Relaxed structures from a DFT study of S substituting for Si at the coincidence interface of C54 TiSi2(001) with Ta-terminated WC-type TaN(0001)

They can include metastable forms and reference structures, such as a clean host or a free molecule. Learned potentials proposed many of the starting structures, and made any amorphous part.

A periodic cell (N57SSi83Ta76Ti42), relaxed in r2SCAN with the first 59 atoms held:
259
Lattice="11.873 4.1324 0 2.3153 12.3972 0 0.4343 0.3208 24.1686" pbc="T T T"
Si 9.677 5.184 0.043
Si 1.862 6.778 0.019
Si 11.534 9.243 0.044
Si 6.886 9.517 0.03
Si 9.254 13.651 0
Si 4.654 2.365 0.056
Si 4.646 5.151 0.074
Si 6.914 6.719 0.055
Si 11.966 6.687 0.053
Ti 7.105 4.066 0.214
Ti 4.449 7.797 0.209
Si 2.211 9.549 0.192
Ti 6.93 12.13 0.25
Si 11.642 14.684 0.176
Ti 2.358 3.856 0.275
Ti 9.185 8.05 0.252
Ti 11.47 12.011 0.262
Ti 2.332 12.211 0.251
Si 2.337 1.17 0.476
Si 9.191 10.695 0.472
N 4.454 2.196 20.539
N 1.575 2.393 20.547
N 8.96 4.377 20.502
N 6.085 4.59 20.497
N 3.201 4.788 20.518
N 10.556 6.762 20.51
N 7.686 6.989 20.485
N 4.837 7.207 20.481
N 1.982 7.398 20.511
N 12.201 9.172 20.499
N 9.325 9.377 20.541
N 6.466 9.595 20.469
N 3.54 9.807 20.475
N 8.063 11.978 20.526
N 5.159 12.203 20.525
N 12.563 14.166 20.527
N 9.671 14.342 20.477
N 14.159 16.542 20.509
N 10.945 11.767 20.552
Ta 7.452 3.585 21.884
Ta 4.952 8.907 21.865
Ta 6.556 11.261 21.943
Ta 8.157 13.649 21.947
Ta 4.6 3.892 22.011
Ta 1.677 4.059 21.974
Ta 11.893 5.793 21.985
Ta 8.993 6.063 21.969
Ta 6.201 6.26 21.992
Ta 3.402 6.442 21.974
Ta 10.73 8.451 21.969
Ta 7.803 8.623 21.984
Ta 2.095 9.028 22.011
Ta 12.369 10.837 21.98
Ta 3.634 11.432 21.972
Ta 11.091 13.462 21.982
Ta 12.641 15.888 22.016
Ta 2.965 1.464 22.104
Ta 9.436 11.041 22.095
Si 5.025 10.939 24.163
Ti 3.358 5.928 2.217
Ti 8.181 5.934 2.209
Si 8.247 3.189 2.303
Si 5.745 4.529 2.288
Si 10.54 4.515 2.311
Si 0.972 4.56 2.293
Si 5.792 7.329 2.286
Si 10.564 7.306 2.269
Si 3.289 8.666 2.298
Ti 5.72 10.057 2.286
Si 12.856 11.482 2.322
Ti 8.129 14.207 2.31
Ti 1.024 1.832 2.396
Si 3.483 3.165 2.388
Si 8.053 8.703 2.359
Ti 10.509 10.036 2.393
Si 3.418 11.461 2.381
Si 8.098 11.479 2.421
Si 5.762 12.799 2.424
Si 10.432 12.803 2.403
Ti 12.863 14.198 2.371
Si 8.117 4.551 4.427
Ti 5.761 5.926 4.447
Ti 10.527 5.933 4.443
Si 3.415 7.301 4.431
Si 8.185 7.301 4.426
Si 5.696 8.649 4.425
Si 1 0.411 4.48
Ti 3.409 1.809 4.526
Si 1.057 3.228 4.505
Si 5.829 3.215 4.475
Si 3.349 4.56 4.457
Si 10.473 8.633 4.488
Ti 3.357 10.041 4.462
Ti 8.111 10.051 4.487
Ti 12.873 10.063 4.465
Si 5.749 11.422 4.471
Si 10.509 11.45 4.494
Si 8.072 12.84 4.501
Si 12.829 12.808 4.479
Ti 10.474 14.228 4.482
Si 12.871 15.593 4.481
Ti 6.935 7.986 6.544
Si 2.158 2.505 6.645
Si 6.925 2.494 6.641
Ti 4.572 3.862 6.623
Ti 9.343 3.879 6.616
Si 2.227 5.238 6.631
Si 7 5.226 6.597
Si 11.75 5.298 6.583
Si 4.508 6.576 6.6
Si 9.283 6.575 6.593
Ti 2.179 7.966 6.585
Ti 11.685 8.009 6.641
Si 4.589 9.343 6.562
Si 9.347 9.374 6.593
Si 2.146 10.747 6.567
Si 11.655 10.738 6.595
Si 6.909 10.806 6.558
Ti 4.554 12.145 6.572
Ti 9.304 12.162 6.602
Si 6.968 13.54 6.642
Si 11.694 13.526 6.584
Si 6.788 6.558 8.619
Si 6.894 9.443 8.574
Si 4.554 10.711 8.635
Si 9.248 10.758 8.644
Si 2.315 1.101 8.7
Ti 9.271 7.968 8.734
Si 2.217 9.388 8.661
Ti 11.682 12.143 8.702
Si 11.659 14.861 8.748
Ti 14.031 16.288 8.67
Si 4.572 2.456 8.794
Si 9.358 5.238 8.839
Si 4.579 5.253 8.784
Si 2.084 6.607 8.754
Si 11.657 6.613 8.781
Ti 4.54 7.992 8.772
Si 11.635 9.426 8.781
Ti 6.943 12.12 8.781
Si 9.383 13.527 8.779
Ti 2.164 3.863 8.863
Ti 6.979 3.876 8.85
Si 3.458 11.456 10.577
S 7.966 8.648 10.651
Ti 1.174 1.76 10.798
Ti 7.932 6.193 10.802
Ti 10.118 9.857 10.821
Ti 5.824 9.989 10.816
Ti 13.011 14.28 10.807
Ti 3.136 5.637 10.853
Si 12.981 11.648 10.888
Si 10.49 12.566 10.918
Ti 8.282 14.454 10.866
Si 3.476 3.034 11.004
Si 8.505 3.148 11.037
Si 10.851 4.541 11.04
Si 5.72 4.682 11.016
Si 5.677 12.615 11.045
Si 10.498 7.056 11.055
Si 5.277 7.301 11.115
Si 3.402 8.874 11.066
Si 12.466 8.894 11.08
Si 8.061 11.768 11.134
Ta 7.847 8.652 13.143
Ta 3.665 11.456 13.128
Ta 2.978 1.501 13.246
Ta 4.586 3.862 13.249
Ta 12.35 10.766 13.218
Ta 11.023 13.492 13.23
Ta 7.384 3.671 13.273
Ta 1.779 4.05 13.264
Ta 11.935 5.8 13.271
Ta 9.108 6.036 13.259
Ta 6.206 6.244 13.264
Ta 3.365 6.513 13.347
Ta 10.748 8.435 13.267
Ta 4.949 8.878 13.304
Ta 2.008 9.032 13.273
Ta 9.474 11.072 13.269
Ta 6.543 11.257 13.302
Ta 12.596 15.784 13.267
Ta 8.152 13.59 13.358
N 4.468 2.195 14.749
N 1.584 2.396 14.732
N 8.943 4.366 14.732
N 3.218 4.815 14.748
N 10.583 6.774 14.741
N 7.719 6.991 14.691
N 12.237 9.136 14.727
N 9.327 9.373 14.693
N 6.461 9.584 14.719
N 3.544 9.812 14.71
N 10.951 11.768 14.717
N 5.153 12.201 14.704
N 12.545 14.144 14.736
N 9.658 14.38 14.74
N 14.15 16.529 14.694
N 6.071 4.596 14.751
N 4.852 7.204 14.764
N 1.934 7.402 14.753
N 8.058 11.954 14.768
Ta 7.831 8.649 16.146
Ta 3.665 11.473 16.142
Ta 2.966 1.463 16.174
Ta 7.466 3.642 16.17
Ta 4.584 3.859 16.181
Ta 1.711 4.07 16.175
Ta 11.961 5.814 16.166
Ta 9.085 6.039 16.161
Ta 6.212 6.261 16.171
Ta 3.328 6.47 16.186
Ta 10.706 8.427 16.167
Ta 4.945 8.868 16.166
Ta 2.057 9.079 16.17
Ta 12.319 10.818 16.168
Ta 9.442 11.032 16.175
Ta 6.554 11.253 16.172
Ta 11.049 13.425 16.169
Ta 8.166 13.644 16.19
Ta 12.658 15.821 16.165
N 4.462 2.189 17.634
N 1.588 2.404 17.63
N 8.968 4.368 17.614
N 6.085 4.585 17.62
N 3.206 4.798 17.63
N 10.583 6.761 17.618
N 7.708 6.984 17.612
N 4.828 7.198 17.617
N 1.943 7.412 17.625
N 12.203 9.152 17.622
N 9.325 9.373 17.619
N 6.447 9.591 17.609
N 3.554 9.812 17.606
N 10.938 11.759 17.625
N 8.058 11.975 17.628
N 5.165 12.201 17.618
N 12.55 14.154 17.621
N 9.67 14.367 17.623
N 14.161 16.545 17.613
Ta 4.942 8.868 19.047
Ta 2.964 1.466 19.098
Ta 7.467 3.639 19.058
Ta 4.583 3.855 19.082
Ta 1.704 4.073 19.082
Ta 11.956 5.817 19.077
Ta 9.083 6.037 19.065
Ta 6.203 6.253 19.061
Ta 3.328 6.465 19.074
Ta 10.7 8.432 19.074
Ta 7.827 8.654 19.06
Ta 2.059 9.082 19.072
Ta 12.322 10.82 19.078
Ta 9.444 11.038 19.095
Ta 6.556 11.26 19.067
Ta 3.669 11.477 19.062
Ta 11.055 13.423 19.076
Ta 8.168 13.642 19.076
Ta 12.662 15.82 19.073

A periodic cell (N57SSi83Ta76Ti42), relaxed in r2SCAN with the first 59 atoms held:
259
Lattice="11.873 4.1324 0 2.3153 12.3972 0 0.4343 0.3208 24.1686" pbc="T T T"
Si 9.677 5.184 0.043
Si 1.862 6.778 0.019
Si 11.534 9.243 0.044
Si 6.886 9.517 0.03
Si 9.254 13.651 0
Si 4.654 2.365 0.056
Si 4.646 5.151 0.074
Si 6.914 6.719 0.055
Si 11.966 6.687 0.053
Ti 7.105 4.066 0.214
Ti 4.449 7.797 0.209
Si 2.211 9.549 0.192
Ti 6.93 12.13 0.25
Si 11.642 14.684 0.176
Ti 2.358 3.856 0.275
Ti 9.185 8.05 0.252
Ti 11.47 12.011 0.262
Ti 2.332 12.211 0.251
Si 2.337 1.17 0.476
Si 9.191 10.695 0.472
N 4.454 2.196 20.539
N 1.575 2.393 20.547
N 8.96 4.377 20.502
N 6.085 4.59 20.497
N 3.201 4.788 20.518
N 10.556 6.762 20.51
N 7.686 6.989 20.485
N 4.837 7.207 20.481
N 1.982 7.398 20.511
N 12.201 9.172 20.499
N 9.325 9.377 20.541
N 6.466 9.595 20.469
N 3.54 9.807 20.475
N 8.063 11.978 20.526
N 5.159 12.203 20.525
N 12.563 14.166 20.527
N 9.671 14.342 20.477
N 14.159 16.542 20.509
N 10.945 11.767 20.552
Ta 7.452 3.585 21.884
Ta 4.952 8.907 21.865
Ta 6.556 11.261 21.943
Ta 8.157 13.649 21.947
Ta 4.6 3.892 22.011
Ta 1.677 4.059 21.974
Ta 11.893 5.793 21.985
Ta 8.993 6.063 21.969
Ta 6.201 6.26 21.992
Ta 3.402 6.442 21.974
Ta 10.73 8.451 21.969
Ta 7.803 8.623 21.984
Ta 2.095 9.028 22.011
Ta 12.369 10.837 21.98
Ta 3.634 11.432 21.972
Ta 11.091 13.462 21.982
Ta 12.641 15.888 22.016
Ta 2.965 1.464 22.104
Ta 9.436 11.041 22.095
Si 5.025 10.939 24.163
Ti 3.397 5.982 2.218
Ti 8.224 5.994 2.2
Si 8.297 3.244 2.286
Si 1.011 4.617 2.299
Si 5.794 4.597 2.28
Si 10.587 4.578 2.314
Si 5.837 7.396 2.273
Si 10.61 7.365 2.261
Si 3.337 8.723 2.302
Ti 5.767 10.123 2.28
Si 12.901 11.541 2.319
Ti 8.178 14.264 2.304
Ti 1.068 1.894 2.398
Si 3.526 3.219 2.381
Si 8.096 8.775 2.359
Ti 10.556 10.095 2.39
Si 3.464 11.521 2.374
Si 8.143 11.54 2.418
Si 5.807 12.861 2.431
Si 10.474 12.859 2.398
Ti 12.912 14.255 2.369
Si 5.895 3.292 4.438
Si 8.206 4.634 4.399
Ti 5.846 6.005 4.424
Ti 10.612 6.011 4.443
Si 3.499 7.374 4.431
Si 8.275 7.379 4.408
Si 5.779 8.725 4.408
Si 1.095 0.483 4.481
Ti 3.496 1.881 4.529
Si 1.145 3.304 4.508
Si 3.434 4.629 4.455
Si 10.562 8.709 4.498
Ti 3.444 10.113 4.463
Ti 8.201 10.126 4.498
Ti 12.966 10.136 4.468
Si 5.852 11.496 4.482
Si 10.609 11.525 4.479
Si 8.162 12.915 4.499
Si 12.929 12.875 4.482
Ti 10.578 14.298 4.462
Si 12.974 15.657 4.471
Si 7.057 2.675 6.542
Si 7.117 5.368 6.543
Ti 7.061 8.127 6.507
Si 4.711 9.441 6.547
Ti 4.703 3.975 6.606
Ti 9.461 4.027 6.568
Si 2.365 5.341 6.629
Si 11.865 5.411 6.568
Si 4.635 6.689 6.597
Si 9.4 6.735 6.596
Ti 2.302 8.069 6.601
Si 9.485 9.507 6.609
Si 2.27 10.858 6.585
Si 7.02 10.864 6.613
Si 11.77 10.862 6.599
Ti 4.669 12.249 6.574
Ti 9.427 12.26 6.578
Si 7.079 13.636 6.642
Si 11.823 13.651 6.579
Si 2.274 2.605 6.657
Ti 11.803 8.129 6.663
Si 6.996 6.729 8.547
Si 4.799 10.79 8.604
Si 9.435 13.751 8.555
Si 2.48 1.197 8.714
Si 2.399 9.495 8.701
Si 7.186 9.509 8.669
Si 9.393 10.864 8.697
Ti 11.898 12.305 8.719
Si 11.806 15.103 8.683
Ti 14.176 16.427 8.668
Si 4.732 2.571 8.817
Ti 7.127 4.027 8.779
Si 4.764 5.364 8.757
Si 9.479 5.426 8.781
Si 2.31 6.685 8.775
Si 11.792 6.746 8.806
Ti 4.736 8.101 8.792
Ti 9.449 8.126 8.769
Si 11.868 9.596 8.789
Ti 7.12 12.245 8.79
Ti 2.332 3.935 8.868
Si 3.644 11.488 10.516
S 10.797 13.167 10.683
Ti 1.283 1.854 10.811
Ti 3.413 5.624 10.83
Ti 7.971 6.564 10.784
Ti 5.959 9.993 10.825
Ti 10.752 10.732 10.841
Ti 13.017 14.347 10.783
Ti 8.678 14.527 10.844
Si 3.624 3.008 11.015
Si 8.689 3.874 11.027
Si 5.925 4.728 11.015
Si 10.565 7.002 11.032
Si 13.338 11.631 11.029
Si 11.194 4.456 11.147
Si 12.476 8.804 11.089
Si 3.502 9.052 11.099
Si 8.789 9.097 11.072
Si 8.186 11.783 11.114
Si 5.846 12.655 11.08
Si 5.378 7.424 11.155
Ta 3.624 11.458 13.11
Ta 4.602 3.853 13.237
Ta 9.069 5.988 13.242
Ta 10.683 8.398 13.241
Ta 12.308 10.736 13.25
Ta 10.977 13.345 13.152
Ta 2.949 1.495 13.263
Ta 7.408 3.603 13.267
Ta 1.768 4.036 13.279
Ta 11.93 5.808 13.29
Ta 6.162 6.219 13.273
Ta 3.3 6.507 13.316
Ta 7.709 8.566 13.282
Ta 4.909 8.879 13.343
Ta 1.99 9.042 13.276
Ta 9.366 10.931 13.283
Ta 6.494 11.227 13.31
Ta 8.113 13.548 13.31
Ta 12.587 15.751 13.277
N 4.452 2.184 14.74
N 1.566 2.387 14.744
N 8.926 4.331 14.732
N 6.068 4.561 14.746
N 3.205 4.803 14.736
N 10.553 6.745 14.738
N 7.69 6.927 14.733
N 12.198 9.106 14.725
N 9.281 9.315 14.734
N 3.51 9.806 14.724
N 10.899 11.719 14.694
N 5.127 12.19 14.709
N 12.493 14.109 14.714
N 9.638 14.322 14.702
N 14.134 16.519 14.698
N 4.815 7.18 14.765
N 1.895 7.393 14.752
N 6.404 9.575 14.77
N 8.032 11.931 14.764
Ta 3.644 11.462 16.147
Ta 2.951 1.453 16.178
Ta 7.45 3.612 16.164
Ta 4.569 3.841 16.174
Ta 1.692 4.059 16.176
Ta 11.942 5.798 16.174
Ta 9.065 6.01 16.166
Ta 6.189 6.232 16.178
Ta 3.304 6.455 16.18
Ta 10.683 8.401 16.169
Ta 7.802 8.62 16.178
Ta 4.913 8.85 16.185
Ta 2.027 9.063 16.17
Ta 12.291 10.796 16.17
Ta 9.416 11.008 16.18
Ta 6.53 11.24 16.181
Ta 11.023 13.398 16.153
Ta 8.149 13.623 16.176
Ta 12.637 15.797 16.163
N 4.453 2.179 17.63
N 1.576 2.395 17.632
N 8.954 4.35 17.614
N 6.073 4.567 17.62
N 3.193 4.787 17.627
N 10.568 6.747 17.622
N 7.693 6.962 17.621
N 4.809 7.181 17.62
N 1.926 7.4 17.623
N 12.186 9.137 17.624
N 9.31 9.355 17.627
N 6.428 9.58 17.621
N 3.534 9.802 17.612
N 10.92 11.745 17.624
N 8.044 11.963 17.628
N 5.15 12.192 17.622
N 12.531 14.139 17.617
N 9.655 14.349 17.616
N 14.146 16.533 17.615
Ta 2.958 1.461 19.099
Ta 7.46 3.629 19.056
Ta 4.576 3.848 19.08
Ta 1.697 4.067 19.082
Ta 11.949 5.811 19.079
Ta 9.075 6.028 19.068
Ta 6.194 6.244 19.064
Ta 3.318 6.457 19.073
Ta 10.692 8.424 19.077
Ta 7.818 8.646 19.068
Ta 4.932 8.861 19.052
Ta 2.05 9.075 19.072
Ta 12.312 10.813 19.077
Ta 9.435 11.03 19.097
Ta 6.548 11.255 19.071
Ta 3.66 11.471 19.064
Ta 11.046 13.415 19.072
Ta 8.161 13.635 19.073
Ta 12.655 15.812 19.073

A periodic cell (N57SSi83Ta76Ti42), relaxed in r2SCAN with the first 59 atoms held:
259
Lattice="11.873 4.1324 0 2.3153 12.3972 0 0.4343 0.3208 24.1686" pbc="T T T"
Si 9.677 5.184 0.043
Si 1.862 6.778 0.019
Si 11.534 9.243 0.044
Si 6.886 9.517 0.03
Si 9.254 13.651 0
Si 4.654 2.365 0.056
Si 4.646 5.151 0.074
Si 6.914 6.719 0.055
Si 11.966 6.687 0.053
Ti 7.105 4.066 0.214
Ti 4.449 7.797 0.209
Si 2.211 9.549 0.192
Ti 6.93 12.13 0.25
Si 11.642 14.684 0.176
Ti 2.358 3.856 0.275
Ti 9.185 8.05 0.252
Ti 11.47 12.011 0.262
Ti 2.332 12.211 0.251
Si 2.337 1.17 0.476
Si 9.191 10.695 0.472
N 4.454 2.196 20.539
N 1.575 2.393 20.547
N 8.96 4.377 20.502
N 6.085 4.59 20.497
N 3.201 4.788 20.518
N 10.556 6.762 20.51
N 7.686 6.989 20.485
N 4.837 7.207 20.481
N 1.982 7.398 20.511
N 12.201 9.172 20.499
N 9.325 9.377 20.541
N 6.466 9.595 20.469
N 3.54 9.807 20.475
N 8.063 11.978 20.526
N 5.159 12.203 20.525
N 12.563 14.166 20.527
N 9.671 14.342 20.477
N 14.159 16.542 20.509
N 10.945 11.767 20.552
Ta 7.452 3.585 21.884
Ta 4.952 8.907 21.865
Ta 6.556 11.261 21.943
Ta 8.157 13.649 21.947
Ta 4.6 3.892 22.011
Ta 1.677 4.059 21.974
Ta 11.893 5.793 21.985
Ta 8.993 6.063 21.969
Ta 6.201 6.26 21.992
Ta 3.402 6.442 21.974
Ta 10.73 8.451 21.969
Ta 7.803 8.623 21.984
Ta 2.095 9.028 22.011
Ta 12.369 10.837 21.98
Ta 3.634 11.432 21.972
Ta 11.091 13.462 21.982
Ta 12.641 15.888 22.016
Ta 2.965 1.464 22.104
Ta 9.436 11.041 22.095
Si 5.025 10.939 24.163
Ti 3.359 5.923 2.218
Ti 8.182 5.93 2.21
Si 8.249 3.188 2.305
Si 5.748 4.524 2.291
Si 10.539 4.513 2.312
Si 0.973 4.557 2.293
Si 5.795 7.323 2.283
Si 10.564 7.305 2.269
Si 3.292 8.664 2.296
Ti 5.722 10.056 2.288
Si 12.857 11.48 2.322
Ti 8.13 14.203 2.311
Ti 1.025 1.827 2.398
Si 3.486 3.159 2.386
Si 8.055 8.703 2.362
Ti 10.511 10.033 2.392
Si 3.421 11.462 2.382
Si 8.099 11.477 2.423
Si 5.761 12.793 2.429
Si 10.432 12.801 2.404
Ti 12.866 14.196 2.372
Si 8.124 4.553 4.438
Ti 5.771 5.923 4.449
Ti 10.544 5.928 4.444
Si 3.424 7.294 4.425
Si 8.192 7.296 4.423
Si 5.705 8.644 4.423
Si 1.009 0.406 4.489
Ti 3.419 1.808 4.527
Si 1.066 3.229 4.5
Si 5.837 3.209 4.476
Si 3.359 4.553 4.46
Si 10.479 8.632 4.488
Ti 3.359 10.039 4.456
Ti 8.112 10.051 4.497
Ti 12.884 10.057 4.464
Si 5.76 11.418 4.482
Si 10.515 11.447 4.493
Si 8.076 12.833 4.508
Si 12.835 12.806 4.48
Ti 10.484 14.223 4.486
Si 12.881 15.591 4.482
Ti 6.939 7.975 6.547
Si 4.582 9.313 6.539
Si 2.161 2.506 6.64
Si 6.936 2.493 6.639
Ti 4.59 3.862 6.624
Ti 9.351 3.858 6.617
Si 2.237 5.234 6.637
Si 7.002 5.233 6.611
Si 11.754 5.283 6.61
Si 4.52 6.577 6.598
Si 9.29 6.565 6.566
Ti 2.188 7.956 6.578
Ti 11.692 7.986 6.639
Si 9.353 9.375 6.584
Si 2.153 10.747 6.582
Si 11.667 10.724 6.591
Si 6.903 10.764 6.596
Ti 4.558 12.132 6.583
Ti 9.312 12.149 6.606
Si 6.977 13.54 6.645
Si 11.706 13.513 6.59
Si 2.234 9.357 8.629
Si 4.605 10.663 8.587
Si 2.38 1.164 8.663
Si 6.866 6.625 8.684
Ti 9.334 7.961 8.676
Si 6.945 9.387 8.651
Si 9.261 10.73 8.681
Ti 11.688 12.117 8.701
Ti 14.088 16.28 8.736
Si 4.6 2.478 8.808
Si 9.389 5.237 8.771
Si 4.631 5.271 8.771
Si 2.113 6.598 8.773
Si 11.69 6.62 8.841
Ti 4.542 7.991 8.771
Si 11.688 9.406 8.761
Ti 6.95 12.125 8.784
Si 9.408 13.518 8.759
Si 11.721 14.842 8.766
Ti 2.193 3.862 8.864
Ti 7.018 3.864 8.859
Si 8.048 8.652 10.598
S 3.513 11.476 10.654
Ti 1.207 1.571 10.804
Ti 8.017 5.987 10.795
Ti 10.316 9.956 10.822
Ti 5.691 10.116 10.823
Ti 13.204 14.372 10.802
Ti 3.27 5.679 10.859
Si 12.887 11.674 10.91
Si 10.42 12.605 10.888
Ti 8.336 14.426 10.862
Si 3.445 3.049 11.012
Si 5.739 4.662 11.012
Si 10.569 4.768 11.037
Si 10.311 7.266 11.027
Si 5.801 7.496 11.03
Si 10.87 15.417 11.042
Si 3.432 8.37 11.127
Si 12.574 8.874 11.074
Si 8.099 11.412 11.067
Si 6.109 12.818 11.079
Ta 7.821 8.655 13.141
Ta 3.64 11.465 13.125
Ta 4.581 3.872 13.245
Ta 6.19 6.231 13.247
Ta 12.351 10.77 13.245
Ta 11.026 13.499 13.205
Ta 2.966 1.488 13.252
Ta 7.372 3.668 13.253
Ta 1.781 4.044 13.276
Ta 11.941 5.814 13.275
Ta 9.116 6.066 13.262
Ta 10.756 8.459 13.271
Ta 4.939 8.869 13.295
Ta 2.02 9.042 13.266
Ta 9.482 11.076 13.276
Ta 6.537 11.253 13.303
Ta 8.131 13.586 13.345
Ta 12.6 15.802 13.253
Ta 3.332 6.509 13.37
N 4.463 2.193 14.746
N 1.584 2.396 14.74
N 8.942 4.375 14.717
N 6.069 4.593 14.744
N 10.584 6.782 14.744
N 7.709 6.99 14.69
N 12.24 9.137 14.743
N 9.328 9.379 14.695
N 6.449 9.586 14.715
N 3.54 9.819 14.71
N 10.949 11.775 14.718
N 5.144 12.199 14.707
N 12.543 14.152 14.723
N 9.655 14.378 14.721
N 14.151 16.535 14.692
N 3.216 4.811 14.764
N 4.844 7.202 14.76
N 1.928 7.412 14.765
N 8.055 11.954 14.765
Ta 7.828 8.649 16.143
Ta 3.663 11.475 16.144
Ta 2.965 1.463 16.177
Ta 7.465 3.644 16.16
Ta 4.583 3.857 16.181
Ta 1.71 4.071 16.183
Ta 11.958 5.816 16.168
Ta 9.082 6.042 16.159
Ta 6.209 6.261 16.165
Ta 3.326 6.471 16.193
Ta 10.704 8.43 16.171
Ta 4.94 8.87 16.163
Ta 2.054 9.085 16.17
Ta 12.318 10.822 16.176
Ta 9.438 11.035 16.175
Ta 6.551 11.254 16.171
Ta 11.047 13.429 16.161
Ta 8.165 13.644 16.183
Ta 12.655 15.825 16.157
N 4.463 2.189 17.633
N 1.586 2.404 17.633
N 8.965 4.37 17.609
N 6.085 4.585 17.616
N 3.206 4.798 17.633
N 10.581 6.763 17.619
N 7.705 6.985 17.609
N 4.827 7.199 17.616
N 1.942 7.415 17.628
N 12.201 9.153 17.627
N 9.321 9.375 17.619
N 6.444 9.591 17.607
N 3.552 9.813 17.607
N 10.936 11.763 17.625
N 8.056 11.977 17.627
N 5.163 12.201 17.619
N 12.547 14.157 17.617
N 9.668 14.369 17.618
N 14.157 16.547 17.613
Ta 4.942 8.868 19.046
Ta 2.963 1.466 19.099
Ta 7.467 3.64 19.055
Ta 4.584 3.855 19.081
Ta 1.703 4.074 19.084
Ta 11.955 5.818 19.078
Ta 9.081 6.038 19.064
Ta 6.202 6.253 19.059
Ta 3.327 6.465 19.075
Ta 10.699 8.433 19.076
Ta 7.826 8.655 19.059
Ta 2.058 9.083 19.072
Ta 12.32 10.821 19.08
Ta 9.443 11.039 19.095
Ta 6.555 11.26 19.067
Ta 3.667 11.477 19.063
Ta 11.054 13.425 19.073
Ta 8.167 13.643 19.075
Ta 12.661 15.821 19.071
